Relaxed point defects in K4ZnMg3P4 (P-42m)

Each is one defect in a periodic cell, named by the atoms that it adds and removes. Nearby atoms may have rearranged, and its site needn't be the most stable one. Unless it was free, the lattice is the bulk crystal's, which may come from another functional.

One P vacancy (K40Mg30P39Zn10, charge +3), relaxed in r2SCAN:
119
Lattice="0 0 -15.1814 6.1894 12.3788 -7.5907 12.3788 -6.1894 -7.5907" pbc="T T T"
K 13.91 1.564 -25.504
K 17.026 4.661 -25.466
K 13.88 7.717 -25.467
P 13.921 -1.535 -24.162
P 13.889 4.688 -24.168
P 10.839 7.734 -24.159
Mg 12.222 -2.894 -22.99
Mg 9.293 3.091 -22.764
Mg 12.376 3.126 -22.779
Mg 15.469 3.125 -22.777
Mg 9.285 6.172 -22.776
Zn 12.368 6.197 -22.766
Mg 15.462 6.207 -22.779
Zn 18.556 6.188 -22.77
Zn 12.373 0.082 -22.739
Mg 15.483 0.068 -22.749
Mg 9.277 9.226 -22.735
P 10.918 -1.559 -21.356
P 13.892 1.542 -21.377
P 10.858 4.674 -21.381
P 17.041 4.681 -21.393
P 7.708 7.688 -21.362
P 13.879 7.732 -21.383
K 7.718 -1.52 -20.052
K 7.741 4.646 -20.069
K 13.881 4.679 -20.076
K 4.649 7.71 -20.059
K 10.699 -4.662 -20.024
K 13.929 -1.355 -20.004
K 10.847 1.556 -20.037
K 10.855 7.692 -20.04
K 7.718 10.694 -20.023
K 4.73 -1.608 -18
K 16.924 4.556 -18.032
K 4.753 4.746 -18.006
K 10.85 -1.514 -17.873
K 7.752 1.54 -17.912
K 13.895 1.546 -17.881
K 10.852 4.662 -17.894
K 7.732 7.707 -17.885
K 13.876 7.715 -17.908
P 10.854 -4.655 -16.584
P 7.689 -1.489 -16.563
P 13.911 -1.519 -16.582
P 4.657 1.537 -16.566
P 10.872 1.526 -16.576
P 7.701 4.668 -16.576
P 13.9 4.674 -16.582
P 4.665 7.705 -16.578
P 10.858 7.7 -16.573
P 7.705 10.861 -16.586
Zn 18.289 5.907 -15.454
Mg 3.293 -0.16 -15.398
Mg 3.295 3.294 -15.407
Mg 6.187 -3.092 -15.193
Mg 9.282 -3.082 -15.176
Mg 12.377 -3.081 -15.177
Mg 9.315 0.01 -15.181
Zn 12.392 0.004 -15.184
Mg 6.257 3.109 -15.151
Mg 9.31 3.1 -15.189
Mg 12.38 3.098 -15.176
Mg 15.459 3.077 -15.208
Zn 6.213 6.213 -15.221
Mg 9.286 6.187 -15.176
Zn 12.349 6.18 -15.181
Mg 15.389 6.179 -15.156
Mg 6.185 9.294 -15.184
Mg 9.278 9.276 -15.19
Mg 12.361 9.276 -15.178
Zn 6.27 -0.001 -15.146
P 4.629 -1.461 -13.765
P 10.865 -1.511 -13.793
P 7.73 1.52 -13.781
P 13.913 1.528 -13.794
P 4.641 4.642 -13.777
P 10.859 4.67 -13.787
P 17.072 4.692 -13.794
P 7.688 7.697 -13.797
P 13.88 7.707 -13.767
K 10.845 -4.662 -12.485
K 7.722 -1.538 -12.458
K 13.916 -1.527 -12.489
K 10.866 1.551 -12.478
K 7.743 4.668 -12.453
K 13.879 4.652 -12.45
K 4.676 7.71 -12.471
K 10.839 7.697 -12.475
K 7.713 10.844 -12.486
K 4.835 1.547 -12.412
K 10.781 -1.449 -10.413
K 4.672 -1.537 -10.28
K 7.745 1.532 -10.281
K 4.676 4.662 -10.283
K 10.849 4.669 -10.3
K 7.719 7.687 -10.321
K 1.533 1.534 -10.155
P 7.733 -1.543 -8.976
P 4.683 1.505 -8.986
P 10.884 1.498 -8.974
P 7.72 4.659 -8.984
P 4.68 7.709 -8.992
P 10.908 -4.699 -8.941
P 7.681 10.906 -8.944
Mg 9.228 -3.105 -7.555
Mg 3.103 -0.011 -7.585
Zn 6.197 -0.014 -7.581
Mg 9.287 -0.003 -7.603
Mg 3.109 3.094 -7.587
Mg 6.203 3.082 -7.595
Mg 3.103 6.185 -7.592
Zn 6.194 6.153 -7.596
Mg 6.183 9.2 -7.57
P 4.668 -1.53 -6.201
P 1.517 1.515 -6.218
P 7.726 1.494 -6.202
P 4.683 4.664 -6.209
K 4.671 1.528 -4.897
K 1.524 1.525 -2.811

P in place of one Mg atom (K40Mg29P41Zn10, charge +3), relaxed in r2SCAN:
120
Lattice="0 0 -15.1814 6.1894 12.3788 -7.5907 12.3788 -6.1894 -7.5907" pbc="T T T"
K 13.917 1.543 -25.486
K 17.03 4.685 -25.506
K 13.9 7.722 -25.497
P 13.897 4.673 -24.185
P 10.856 7.718 -24.185
P 14.16 -1.784 -24.034
Mg 12.328 -3.092 -22.769
Mg 15.467 0.05 -22.779
Mg 9.278 3.094 -22.758
Mg 12.38 3.136 -22.781
Mg 15.468 3.14 -22.782
Mg 9.281 6.185 -22.794
Zn 12.374 6.197 -22.781
Mg 15.469 6.206 -22.796
Mg 9.283 9.252 -22.786
Mg 12.372 9.252 -22.784
Zn 12.221 0.158 -22.535
P 10.864 -1.524 -21.37
P 13.902 1.52 -21.381
P 10.857 4.677 -21.393
P 17.038 4.679 -21.395
P 7.714 7.714 -21.393
P 13.892 7.716 -21.394
K 10.84 -4.644 -20.066
K 7.725 4.675 -20.073
K 13.895 4.684 -20.066
K 4.675 7.732 -20.08
K 10.858 7.707 -20.065
K 7.733 10.864 -20.091
K 7.698 -1.531 -20.046
K 13.856 -1.475 -20.005
K 10.792 1.599 -19.981
K 16.971 4.609 -17.979
K 4.704 4.72 -17.955
K 7.78 7.781 -17.98
K 4.643 -1.529 -17.895
K 10.842 -1.507 -17.883
K 13.893 1.543 -17.886
K 7.706 1.55 -17.874
K 10.861 4.676 -17.898
K 13.887 7.712 -17.893
P 10.852 -4.645 -16.596
P 7.672 -1.468 -16.552
P 13.894 -1.502 -16.573
P 10.858 1.533 -16.567
P 7.695 4.669 -16.577
P 13.895 4.676 -16.566
P 4.658 7.705 -16.588
P 10.856 7.713 -16.569
P 7.703 10.873 -16.6
P 4.383 1.812 -16.459
Zn 18.407 6.034 -15.426
Zn 6.344 6.354 -15.426
Zn 12.375 -6.162 -15.2
Mg 9.286 -3.085 -15.172
Mg 12.376 -3.081 -15.189
Mg 3.095 -0.031 -15.196
Mg 9.327 0.015 -15.171
Zn 12.402 0.007 -15.167
P 3.086 3.1 -15.187
Mg 6.22 3.101 -15.184
Mg 9.316 3.102 -15.181
Mg 12.385 3.101 -15.167
Mg 15.476 3.095 -15.202
Mg 9.314 6.19 -15.18
Zn 12.37 6.193 -15.178
Mg 15.434 6.199 -15.178
Mg 6.177 9.333 -15.203
Mg 9.276 9.292 -15.201
Mg 12.365 9.288 -15.166
Zn 6.36 -0.171 -14.938
P 1.785 1.797 -13.925
P 4.382 4.403 -13.925
P 4.663 -1.505 -13.799
P 10.865 -1.508 -13.774
P 7.69 1.528 -13.788
P 13.914 1.531 -13.774
P 10.85 4.671 -13.776
P 17.092 4.711 -13.822
P 7.656 7.677 -13.822
P 13.894 7.713 -13.775
K 10.837 -4.666 -12.488
K 13.935 -1.546 -12.499
K 10.863 1.537 -12.454
K 7.723 4.65 -12.481
K 13.908 4.668 -12.465
K 4.645 7.714 -12.497
K 10.844 7.717 -12.465
K 7.699 10.845 -12.487
K 7.781 -1.595 -12.383
K 4.704 1.483 -12.419
K 4.671 -1.529 -10.294
K 10.856 -1.536 -10.282
K 7.724 1.515 -10.29
K 1.547 1.565 -10.28
K 4.635 4.636 -10.282
K 10.853 4.665 -10.313
K 7.72 7.707 -10.325
P 10.862 -4.659 -8.988
P 7.705 -1.524 -8.975
P 4.673 1.513 -8.979
P 10.894 1.476 -8.957
P 7.714 4.654 -9.004
P 4.673 7.703 -9.007
P 7.715 10.876 -8.999
Mg 9.241 -3.094 -7.587
Mg 3.085 0.004 -7.593
Zn 6.165 0.001 -7.571
Mg 9.239 -0.005 -7.576
Mg 3.092 3.099 -7.596
Mg 6.189 3.092 -7.595
Mg 3.099 6.195 -7.593
Zn 6.189 6.169 -7.609
Mg 6.196 9.247 -7.612
P 4.646 -1.521 -6.183
P 1.505 1.522 -6.21
P 7.697 1.519 -6.18
P 4.678 4.678 -6.209
K 4.626 1.556 -4.907
K 1.469 1.488 -2.773

One P vacancy (K40Mg30P39Zn10, charge +2, atomic moments summing to 0.3 μB), relaxed in r2SCAN:
119
Lattice="0 0 -15.1814 6.1894 12.3788 -7.5907 12.3788 -6.1894 -7.5907" pbc="T T T"
K 13.91 1.552 -25.503
K 17.029 4.663 -25.474
K 13.886 7.722 -25.478
P 13.913 -1.532 -24.165
P 13.89 4.685 -24.174
P 10.841 7.734 -24.166
Mg 12.32 -3.001 -22.891
Zn 12.383 0.041 -22.76
Mg 15.487 0.042 -22.767
Mg 9.294 3.09 -22.774
Mg 12.378 3.115 -22.785
Mg 15.471 3.115 -22.784
Mg 9.285 6.18 -22.782
Zn 12.37 6.2 -22.774
Mg 15.464 6.204 -22.784
Mg 9.277 9.256 -22.75
P 10.912 -1.562 -21.366
P 13.897 1.534 -21.389
P 10.859 4.675 -21.389
P 17.044 4.68 -21.399
P 7.707 7.696 -21.374
P 13.881 7.729 -21.389
K 7.719 -1.525 -20.055
K 10.855 1.543 -20.054
K 7.737 4.649 -20.07
K 13.884 4.672 -20.082
K 4.654 7.705 -20.06
K 10.85 7.701 -20.053
K 10.76 -4.668 -20.048
K 13.935 -1.4 -20.024
K 7.713 10.753 -20.048
K 4.696 -1.563 -17.955
K 16.944 4.572 -18.015
K 4.715 4.707 -17.963
K 10.85 -1.519 -17.884
K 7.74 1.538 -17.913
K 13.895 1.541 -17.891
K 10.85 4.662 -17.904
K 7.728 7.712 -17.894
K 13.883 7.716 -17.912
P 10.857 -4.658 -16.588
P 7.691 -1.496 -16.571
P 13.908 -1.52 -16.583
P 4.656 1.535 -16.574
P 10.866 1.524 -16.582
P 7.708 4.671 -16.585
P 13.897 4.671 -16.587
P 4.667 7.709 -16.586
P 10.862 7.703 -16.579
P 7.709 10.865 -16.59
Zn 18.333 5.95 -15.427
Mg 3.187 -0.06 -15.299
Mg 3.209 3.21 -15.298
Zn 12.374 -6.188 -15.188
Mg 6.18 -3.082 -15.191
Mg 9.279 -3.082 -15.185
Mg 12.377 -3.084 -15.182
Zn 6.229 0.007 -15.17
Mg 9.299 0.009 -15.187
Zn 12.382 0.003 -15.191
Mg 6.23 3.112 -15.173
Mg 9.299 3.1 -15.193
Mg 12.376 3.097 -15.183
Mg 15.46 3.081 -15.207
Zn 6.208 6.207 -15.213
Mg 9.285 6.189 -15.185
Zn 12.354 6.182 -15.184
Mg 15.407 6.179 -15.172
Mg 6.188 9.292 -15.192
Mg 9.284 9.28 -15.193
Mg 12.372 9.278 -15.185
P 4.627 -1.468 -13.777
P 10.86 -1.511 -13.795
P 7.718 1.523 -13.793
P 13.907 1.525 -13.798
P 4.66 4.662 -13.786
P 10.858 4.671 -13.792
P 17.064 4.683 -13.8
P 7.698 7.707 -13.802
P 13.89 7.707 -13.78
K 10.846 -4.662 -12.488
K 7.719 -1.528 -12.469
K 13.913 -1.525 -12.488
K 10.858 1.542 -12.478
K 7.738 4.666 -12.466
K 13.883 4.654 -12.458
K 4.673 7.712 -12.483
K 10.842 7.706 -12.477
K 7.714 10.845 -12.489
K 4.787 1.551 -12.429
K 10.818 -1.487 -10.368
K 4.671 -1.534 -10.292
K 7.743 1.528 -10.29
K 4.674 4.659 -10.293
K 10.848 4.669 -10.308
K 7.717 7.692 -10.324
K 1.537 1.538 -10.209
P 10.9 -4.698 -8.96
P 7.735 -1.54 -8.982
P 4.683 1.509 -8.987
P 10.881 1.501 -8.982
P 7.718 4.662 -8.99
P 4.675 7.705 -8.997
P 7.683 10.897 -8.962
Mg 9.26 -3.103 -7.569
Mg 3.105 -0.007 -7.591
Zn 6.204 -0.012 -7.587
Mg 9.298 -0.009 -7.6
Mg 3.107 3.093 -7.59
Mg 6.203 3.083 -7.597
Mg 3.099 6.184 -7.595
Zn 6.193 6.159 -7.6
Mg 6.181 9.216 -7.584
P 4.674 -1.527 -6.203
P 1.518 1.517 -6.215
P 7.729 1.499 -6.205
P 4.681 4.665 -6.208
K 4.675 1.527 -4.897
K 1.532 1.532 -2.79

P in place of one Zn atom (K40Mg30P41Zn9, charge +3), relaxed in r2SCAN:
120
Lattice="0 0 -15.1814 6.1894 12.3788 -7.5907 12.3788 -6.1894 -7.5907" pbc="T T T"
K 13.903 1.542 -25.493
K 17.051 4.682 -25.452
K 13.876 7.74 -25.46
P 13.884 -1.52 -24.193
P 13.882 4.697 -24.172
P 10.798 7.779 -24.16
Mg 12.378 -2.967 -22.776
Mg 15.459 0.009 -22.781
Zn 12.373 0.062 -22.773
Mg 12.372 3.113 -22.786
Mg 15.463 3.105 -22.78
Mg 9.274 6.187 -22.779
Zn 12.372 6.195 -22.751
Mg 15.469 6.201 -22.775
Mg 9.322 9.248 -22.635
P 10.873 -1.52 -21.359
P 13.883 1.521 -21.392
P 10.851 4.685 -21.392
P 17.04 4.673 -21.388
P 7.693 7.71 -21.361
P 13.89 7.719 -21.377
K 10.842 1.544 -20.056
K 7.727 4.646 -20.058
K 13.888 4.656 -20.079
K 10.775 -4.585 -19.957
K 7.706 -1.497 -20.019
K 13.901 -1.477 -20.035
K 4.669 7.664 -20.035
K 10.865 7.687 -20.02
K 7.796 10.772 -19.958
K 16.961 4.584 -17.997
K 4.714 -1.52 -17.918
K 10.845 -1.509 -17.876
K 7.734 1.539 -17.896
K 13.875 1.515 -17.932
K 4.692 4.678 -17.934
K 10.835 4.654 -17.893
K 7.722 7.699 -17.876
K 13.853 7.712 -17.917
P 10.863 -4.661 -16.566
P 7.71 -1.505 -16.562
P 13.91 -1.514 -16.58
P 4.67 1.507 -16.596
P 10.874 1.526 -16.562
P 7.695 4.664 -16.562
P 13.9 4.684 -16.594
P 4.66 7.703 -16.578
P 10.861 7.694 -16.559
P 7.71 10.849 -16.568
Mg 3.131 3.134 -15.319
Mg 15.437 3.055 -15.318
Mg 6.197 -3.08 -15.173
Mg 9.294 -3.085 -15.175
Mg 12.39 -3.09 -15.18
Mg 3.221 0.003 -15.179
Zn 6.25 0.004 -15.179
Mg 9.3 0.008 -15.168
Zn 12.386 -0.002 -15.206
Mg 6.193 3.087 -15.175
Mg 9.284 3.095 -15.178
Mg 12.375 3.104 -15.175
Zn 6.179 6.186 -15.201
Mg 9.266 6.183 -15.167
Zn 12.32 6.184 -15.171
Mg 15.347 6.189 -15.177
Mg 6.179 9.28 -15.18
Mg 9.276 9.273 -15.175
Mg 12.372 9.271 -15.172
P 1.317 1.32 -13.943
P 17.251 4.87 -13.944
P 4.667 -1.503 -13.761
P 10.885 -1.503 -13.783
P 7.706 1.519 -13.783
P 13.965 1.58 -13.795
P 4.6 4.609 -13.794
P 10.86 4.672 -13.782
P 7.682 7.694 -13.782
P 13.901 7.694 -13.759
K 10.872 -4.673 -12.504
K 7.731 -1.525 -12.461
K 13.93 -1.499 -12.494
K 10.867 1.546 -12.474
K 7.703 4.642 -12.473
K 4.64 7.686 -12.493
K 10.837 7.713 -12.46
K 7.698 10.861 -12.502
K 4.722 1.52 -12.432
K 13.849 4.667 -12.432
K 4.692 -1.55 -10.279
K 10.858 -1.468 -10.339
K 1.518 1.511 -10.269
K 7.736 1.512 -10.299
K 4.663 4.648 -10.312
K 10.832 4.678 -10.3
K 7.709 7.66 -10.341
P 7.772 -1.589 -8.979
P 4.688 1.492 -8.99
P 10.862 1.518 -8.989
P 7.708 4.672 -8.991
P 4.686 7.711 -9.012
P 11.061 -4.873 -8.829
P 7.51 11.061 -8.831
Zn 0.004 -0.002 -7.591
Mg 3.101 -0.011 -7.593
Zn 6.193 -0.012 -7.568
Mg 9.293 0.004 -7.597
Mg 3.107 3.084 -7.598
Mg 6.196 3.077 -7.606
Mg 9.284 3.094 -7.595
Zn 6.193 6.126 -7.598
Mg 3.108 6.182 -7.601
Mg 6.19 9.158 -7.595
Mg 9.246 -3.058 -7.453
P 4.677 -1.53 -6.193
P 1.53 1.518 -6.206
P 7.714 1.505 -6.211
P 4.683 4.67 -6.213
K 4.682 1.532 -4.897
K 1.606 1.607 -2.815
P 0.001 -0.001 -0.001

One K vacancy (K39Mg30P40Zn10, charge -1), relaxed in r2SCAN:
119
Lattice="0 0 -15.1814 6.1894 12.3788 -7.5907 12.3788 -6.1894 -7.5907" pbc="T T T"
K 13.907 1.528 -25.473
K 17.058 4.678 -25.461
K 13.921 7.718 -25.475
P 13.896 -1.507 -24.191
P 13.887 4.661 -24.143
P 10.856 7.709 -24.145
Mg 12.377 -3.09 -22.803
Zn 12.392 -0.018 -22.75
Mg 9.285 3.092 -22.751
Zn 12.37 6.187 -22.752
Mg 15.465 6.187 -22.751
Mg 15.457 -0.014 -22.749
Mg 12.378 3.084 -22.747
Mg 15.471 3.086 -22.747
Mg 9.28 6.195 -22.749
Mg 9.275 9.295 -22.745
P 10.873 -1.529 -21.366
P 13.89 1.499 -21.351
P 10.856 4.668 -21.355
P 17.038 4.661 -21.368
P 7.71 7.721 -21.353
P 13.876 7.709 -21.352
K 13.912 -1.709 -19.955
K 7.716 -1.533 -20.047
K 10.862 1.51 -20.035
K 7.709 4.657 -20.042
K 13.91 4.66 -20.04
K 4.666 7.724 -20.042
K 10.836 7.727 -20.034
K 11.047 -4.658 -19.943
K 7.718 11.047 -19.942
K 4.662 -1.531 -17.9
K 10.86 -1.542 -17.871
K 7.714 1.529 -17.882
K 13.907 1.523 -17.888
K 4.658 4.66 -17.895
K 10.847 4.66 -17.871
K 17.04 4.662 -17.89
K 7.71 7.736 -17.884
K 13.912 7.721 -17.879
P 10.812 -4.682 -16.557
P 7.702 -1.515 -16.558
P 13.895 -1.461 -16.561
P 4.685 1.518 -16.6
P 10.856 1.527 -16.552
P 7.705 4.666 -16.552
P 4.661 7.696 -16.553
P 10.863 7.703 -16.552
P 7.698 10.812 -16.558
P 13.899 4.676 -16.549
Mg 12.408 -3.133 -15.275
Mg 6.182 -3.088 -15.165
Mg 9.283 -3.103 -15.168
Mg 3.099 0.001 -15.212
Zn 6.175 0.009 -15.158
Mg 9.282 -0.004 -15.16
Zn 12.394 0.003 -15.169
Mg 15.471 0.01 -15.164
Mg 3.091 3.09 -15.219
Mg 6.175 3.079 -15.158
Mg 9.276 3.09 -15.158
Mg 12.381 3.098 -15.157
Mg 15.481 3.106 -15.16
Zn 6.178 6.176 -15.164
Mg 9.279 6.188 -15.159
Zn 12.384 6.194 -15.156
Mg 15.487 6.203 -15.154
Mg 6.184 9.277 -15.161
Mg 9.274 9.287 -15.165
P 1.521 1.524 -13.896
P 4.659 -1.505 -13.775
P 10.871 -1.529 -13.801
P 7.692 1.517 -13.763
P 13.906 1.542 -13.755
P 4.653 4.653 -13.777
P 10.856 4.669 -13.763
P 17.063 4.687 -13.774
P 7.699 7.69 -13.76
P 13.902 7.712 -13.765
K 10.876 -4.66 -12.508
K 13.908 -1.555 -12.512
K 7.712 -1.526 -12.456
K 10.859 1.514 -12.457
K 4.652 7.705 -12.451
K 10.844 7.724 -12.455
K 7.717 10.875 -12.507
K 4.483 1.531 -12.365
K 7.701 4.646 -12.447
K 13.919 4.674 -12.445
K 4.65 -1.51 -10.28
K 10.844 -1.527 -10.308
K 7.707 1.526 -10.3
K 4.648 4.654 -10.279
K 10.846 4.66 -10.283
K 7.714 7.725 -10.289
P 10.844 -4.668 -9.004
P 7.718 -1.524 -8.968
P 4.726 1.519 -8.97
P 10.861 1.517 -8.964
P 7.714 4.677 -8.964
P 4.679 7.72 -8.962
P 7.714 10.844 -9.005
Zn 0.022 0.021 -7.662
Mg 3.054 0.032 -7.684
Mg 3.067 3.07 -7.678
Mg 6.188 -3.086 -7.571
Mg 9.293 -3.102 -7.566
Zn 6.194 0.012 -7.585
Mg 9.29 -0.004 -7.573
Mg 6.194 3.093 -7.573
Zn 6.186 6.196 -7.565
Mg 6.201 9.302 -7.565
P 4.659 -1.504 -6.21
P 1.519 1.523 -6.219
P 7.727 1.521 -6.166
P 4.665 4.668 -6.204
K 4.635 1.525 -4.923
K 1.522 1.526 -2.714
Zn 0.007 0.007 -0.027

One Mg vacancy (K40Mg29P40Zn10, charge -2), relaxed in r2SCAN:
119
Lattice="0 0 -15.1814 6.1894 12.3788 -7.5907 12.3788 -6.1894 -7.5907" pbc="T T T"
Zn 18.555 6.176 -30.276
K 13.907 1.55 -25.483
K 17.049 4.649 -25.479
K 13.918 7.71 -25.484
P 13.779 -1.399 -24.237
P 13.894 4.672 -24.159
P 10.863 7.706 -24.159
Zn 12.364 0.008 -22.86
Mg 12.51 -3.094 -22.775
Mg 12.368 3.084 -22.771
Mg 15.475 3.052 -22.768
Mg 9.277 6.205 -22.76
Zn 12.374 6.186 -22.766
Mg 15.477 6.174 -22.76
Mg 9.281 9.325 -22.768
P 10.857 -1.512 -21.394
P 13.888 1.518 -21.386
P 10.85 4.677 -21.37
P 17.055 4.667 -21.368
P 7.698 7.711 -21.369
P 13.902 7.7 -21.371
K 14.031 -1.654 -20.228
K 10.829 -4.66 -20.063
K 7.73 -1.519 -20.067
K 10.867 1.505 -20.077
K 13.91 4.645 -20.06
K 10.847 7.731 -20.062
K 7.72 10.826 -20.057
K 7.682 4.66 -20.03
K 4.651 7.677 -20.027
K 4.658 -1.549 -17.893
K 10.888 -1.539 -17.928
K 7.739 1.531 -17.897
K 13.906 1.493 -17.925
K 10.835 4.659 -17.893
K 17.061 4.678 -17.877
K 7.694 7.703 -17.877
K 13.92 7.722 -17.893
K 4.535 4.537 -17.726
P 10.875 -4.693 -16.561
P 7.766 -1.584 -16.605
P 13.899 -1.528 -16.588
P 4.789 1.399 -16.646
P 10.857 1.51 -16.587
P 7.708 4.678 -16.569
P 13.89 4.663 -16.585
P 4.679 7.708 -16.56
P 10.868 7.715 -16.584
P 7.72 10.862 -16.569
Zn 6.2 -0.014 -15.268
Mg 6.198 -3.084 -15.181
Mg 9.299 -3.113 -15.186
Mg 12.386 -3.101 -15.182
Mg 9.271 -0.014 -15.195
Zn 12.363 -0.013 -15.197
Mg 15.465 -0.008 -15.183
Mg 3.094 0.132 -15.181
Mg 6.058 3.095 -15.184
Mg 9.241 3.091 -15.187
Mg 12.362 3.089 -15.196
Mg 15.455 3.078 -15.178
Mg 3.094 6.059 -15.18
Mg 9.272 6.2 -15.183
Zn 12.376 6.187 -15.188
Mg 15.483 6.18 -15.184
Mg 6.203 9.273 -15.17
Mg 9.301 9.299 -15.178
Zn 6.196 12.364 -15.171
Zn 6.2 6.201 -15.093
P 4.676 -1.519 -13.795
P 10.86 -1.531 -13.796
P 7.707 1.51 -13.804
P 13.873 1.503 -13.804
P 16.983 4.613 -13.759
P 10.859 4.673 -13.797
P 13.894 7.705 -13.797
P 7.771 7.767 -13.759
P 1.397 1.4 -13.719
P 4.788 4.788 -13.719
K 4.537 1.652 -12.638
K 7.702 -1.508 -12.487
K 13.891 -1.522 -12.461
K 10.838 1.516 -12.476
K 13.898 4.647 -12.47
K 7.739 4.657 -12.472
K 4.659 7.739 -12.466
K 10.86 7.729 -12.471
K 10.887 -4.662 -12.44
K 7.729 10.889 -12.437
K 4.66 -1.491 -10.334
K 10.827 -1.531 -10.307
K 1.52 1.513 -10.313
K 7.676 1.54 -10.337
K 4.668 4.677 -10.314
K 10.837 4.671 -10.304
K 7.706 7.731 -10.297
P 10.861 -4.678 -8.978
P 7.712 -1.511 -8.996
P 4.671 1.526 -8.994
P 10.803 1.583 -9.014
P 7.694 4.693 -8.971
P 4.659 7.706 -8.978
P 7.701 10.859 -8.97
Mg 6.204 -3.088 -7.605
Mg 9.326 -3.093 -7.597
Mg 3.101 0.008 -7.592
Zn 6.202 0.008 -7.601
Mg 9.295 0.015 -7.604
Mg 3.094 3.094 -7.591
Mg 6.181 3.102 -7.59
Mg 9.268 3.112 -7.597
Zn 6.177 6.2 -7.58
Mg 6.174 9.297 -7.579
P 4.691 -1.505 -6.212
P 1.525 1.52 -6.188
P 7.705 1.531 -6.205
P 4.66 4.669 -6.187
K 4.677 1.519 -4.869
K 1.653 1.653 -2.546

One Zn vacancy (K40Mg30P40Zn9, charge -2), relaxed in r2SCAN:
119
Lattice="0 0 -15.1814 6.1894 12.3788 -7.5907 12.3788 -6.1894 -7.5907" pbc="T T T"
K 13.916 1.521 -25.487
K 17.027 4.645 -25.493
K 13.942 7.702 -25.511
P 13.909 -1.516 -24.151
P 13.913 4.648 -24.157
P 10.916 7.645 -24.168
Mg 12.38 -3.229 -22.772
Zn 12.384 -0.044 -22.771
Mg 9.284 3.094 -22.764
Mg 12.385 3.084 -22.761
Mg 15.483 3.087 -22.764
Mg 9.29 6.187 -22.768
Zn 12.39 6.168 -22.782
Mg 15.478 6.182 -22.772
Mg 9.303 9.263 -22.836
Mg 12.379 9.274 -22.78
P 10.852 -1.518 -21.392
P 13.906 1.524 -21.369
P 10.865 4.657 -21.366
P 17.056 4.671 -21.374
P 7.715 7.707 -21.392
P 13.9 7.695 -21.385
K 10.949 -4.759 -20.174
K 7.621 10.946 -20.172
K 7.731 -1.547 -20.077
K 13.905 -1.511 -20.057
K 10.856 1.51 -20.059
K 7.715 4.677 -20.058
K 4.665 7.7 -20.057
K 10.839 7.733 -20.077
K 13.935 4.665 -20.036
K 10.854 -1.555 -17.918
K 4.678 -1.525 -17.897
K 7.7 1.525 -17.895
K 13.924 1.541 -17.877
K 4.644 4.649 -17.878
K 10.866 4.666 -17.895
K 7.712 7.746 -17.918
K 13.889 7.716 -17.896
K 17.136 4.759 -17.782
P 10.862 -4.678 -16.579
P 7.714 -1.529 -16.587
P 13.886 -1.524 -16.57
P 4.672 1.527 -16.563
P 10.847 1.513 -16.589
P 7.722 4.677 -16.588
P 13.897 4.662 -16.563
P 4.685 7.711 -16.568
P 10.856 7.718 -16.586
P 7.71 10.866 -16.58
Mg 9.277 -3.105 -15.19
Mg 12.371 -3.099 -15.182
Mg 2.959 -0.001 -15.182
Zn 6.144 -0.008 -15.188
Mg 9.272 -0.007 -15.194
Zn 12.359 -0.014 -15.177
Mg 15.462 -0.001 -15.174
Mg 6.192 3.101 -15.186
Mg 9.284 3.094 -15.19
Mg 12.375 3.089 -15.187
Mg 3.105 6.19 -15.174
Zn 6.209 6.201 -15.17
Mg 9.295 6.197 -15.193
Zn 12.421 6.194 -15.187
Mg 15.608 6.19 -15.182
Mg 6.198 9.289 -15.181
Mg 9.292 9.293 -15.19
Mg 3.114 3.113 -15.118
Mg 15.454 3.075 -15.118
P 4.673 -1.53 -13.805
P 10.837 -1.532 -13.798
P 7.715 1.52 -13.796
P 13.833 1.463 -13.787
P 4.733 4.725 -13.785
P 10.85 4.668 -13.795
P 7.73 7.722 -13.797
P 13.893 7.719 -13.805
P 1.666 1.666 -13.671
P 16.901 4.523 -13.671
K 10.834 -4.65 -12.46
K 7.709 -1.539 -12.468
K 4.679 1.523 -12.472
K 10.837 1.514 -12.467
K 7.733 4.671 -12.466
K 13.89 4.663 -12.471
K 10.86 7.726 -12.469
K 7.736 10.837 -12.461
K 13.891 -1.565 -12.443
K 4.678 7.751 -12.442
K 4.626 -1.511 -10.33
K 10.852 -1.511 -10.301
K 1.54 1.546 -10.312
K 7.704 1.544 -10.307
K 10.862 4.648 -10.307
K 4.652 4.669 -10.304
K 7.713 7.7 -10.301
P 10.714 -4.523 -9.1
P 7.857 10.712 -9.102
P 7.655 -1.455 -8.987
P 4.659 1.541 -8.975
P 10.859 1.528 -8.979
P 7.711 4.661 -8.978
P 4.661 7.704 -8.968
Mg 9.266 -3.075 -7.655
Mg 6.189 -3.083 -7.599
Zn 0.002 -0.002 -7.59
Mg 3.091 0.008 -7.591
Zn 6.179 0.019 -7.597
Mg 9.278 0.004 -7.586
Mg 3.085 3.101 -7.583
Mg 6.183 3.107 -7.579
Zn 6.182 6.23 -7.584
Mg 6.188 9.42 -7.591
P 4.666 -1.506 -6.203
P 1.511 1.519 -6.193
P 7.702 1.533 -6.184
P 4.659 4.665 -6.185
K 4.635 1.522 -4.854
K 1.43 1.431 -2.599
